Relaxed surfaces of BeReTi2 (P4/mmm)

Miller indices refer to the conventional cell with roughly a = 3.1 Å, c = 5.9 Å. A slab's termination, or an adsorbate's site, needn't be the most stable one. Unless it was free, the lattice is the bulk crystal's, which may come from another functional.

A (001) slab (3 Be, 3 Re and 6 Ti atoms), relaxed in r2SCAN with the first 6 atoms held:
12
Lattice="3.1207 0 0 0 3.1207 0 0 0 30.6333" pbc="T T F"
Ti 1.56 1.56 11.713
Be 0 0 13.135
Ti 1.56 1.56 14.558
Re 0 0 16.028
Ti 1.56 1.56 17.498
Be 0 0 18.921
Be 0 0 7.538
Ti 1.56 1.56 8.773
Re 0 0 10.237
Ti 1.56 1.56 20.322
Re 0 0 21.855
Ti 1.56 1.56 23.231

A (102) slab (7 Be, 7 Re and 14 Ti atoms), relaxed in r2SCAN:
28
Lattice="3.1207 0 0 0 8.5104 0 0 0 27.4634" pbc="T T F"
Ti 1.56 3.959 7.422
Ti 1.56 8.4 7.368
Re 0 2.012 7.485
Be 0 6.258 7.568
Re 0 8.147 9.434
Be 0 3.878 9.484
Ti 1.56 5.962 9.479
Ti 1.56 1.81 9.562
Be 0 1.63 11.632
Ti 1.56 3.746 11.598
Re 0 5.891 11.607
Ti 1.56 8.035 11.62
Ti 1.56 1.465 13.709
Re 0 3.611 13.732
Be 0 7.866 13.732
Ti 1.56 5.757 13.754
Be 0 5.592 15.831
Ti 1.56 7.697 15.843
Re 0 1.33 15.856
Ti 1.56 3.476 15.865
Ti 1.56 5.411 17.901
Ti 1.56 1.259 17.985
Be 0 3.344 17.979
Re 0 7.585 18.03
Be 0 0.963 19.895
Ti 1.56 3.262 20.041
Re 0 5.209 19.978
Ti 1.56 7.331 20.095

A (103) slab (14 Be, 14 Re and 28 Ti atoms), relaxed in r2SCAN:
56
Lattice="3.1207 0 0 0 22.0109 0 0 0 26.1835" pbc="T T F"
Be 0 0.085 7.624
Ti 1.56 2.175 7.809
Ti 1.56 13.244 7.819
Re 0 4.217 8.322
Re 0 15.216 8.352
Ti 1.56 6.124 8.62
Ti 1.56 17.156 8.635
Be 0 19.404 9.113
Be 0 8.282 9.188
Ti 1.56 10.413 9.314
Ti 1.56 21.363 9.381
Re 0 1.529 9.789
Re 0 12.514 9.753
Ti 1.56 3.622 10.344
Ti 1.56 14.611 10.35
Be 0 5.651 10.648
Be 0 16.643 10.653
Ti 1.56 7.688 11.015
Ti 1.56 18.706 11.01
Re 0 9.829 11.333
Re 0 20.851 11.4
Ti 1.56 0.979 11.871
Ti 1.56 11.947 11.857
Be 0 3.03 12.343
Be 0 14.007 12.34
Ti 1.56 5.11 12.708
Ti 1.56 16.104 12.704
Re 0 7.217 13.092
Re 0 18.222 13.092
Ti 1.56 9.324 13.475
Ti 1.56 20.34 13.48
Be 0 0.427 13.843
Be 0 11.403 13.84
Ti 1.56 2.486 14.326
Ti 1.56 13.454 14.313
Re 0 15.593 14.783
Re 0 4.604 14.851
Ti 1.56 6.745 15.169
Ti 1.56 17.739 15.173
Be 0 8.783 15.536
Be 0 19.801 15.53
Ti 1.56 10.811 15.839
Ti 1.56 21.834 15.833
Re 0 1.919 16.431
Re 0 12.905 16.395
Ti 1.56 15.081 16.803
Ti 1.56 4.02 16.869
Be 0 6.151 16.995
Be 0 17.041 17.07
Ti 1.56 19.288 17.549
Ti 1.56 8.309 17.563
Re 0 21.228 17.832
Re 0 10.216 17.861
Ti 1.56 1.189 18.365
Ti 1.56 12.258 18.374
Be 0 14.349 18.56
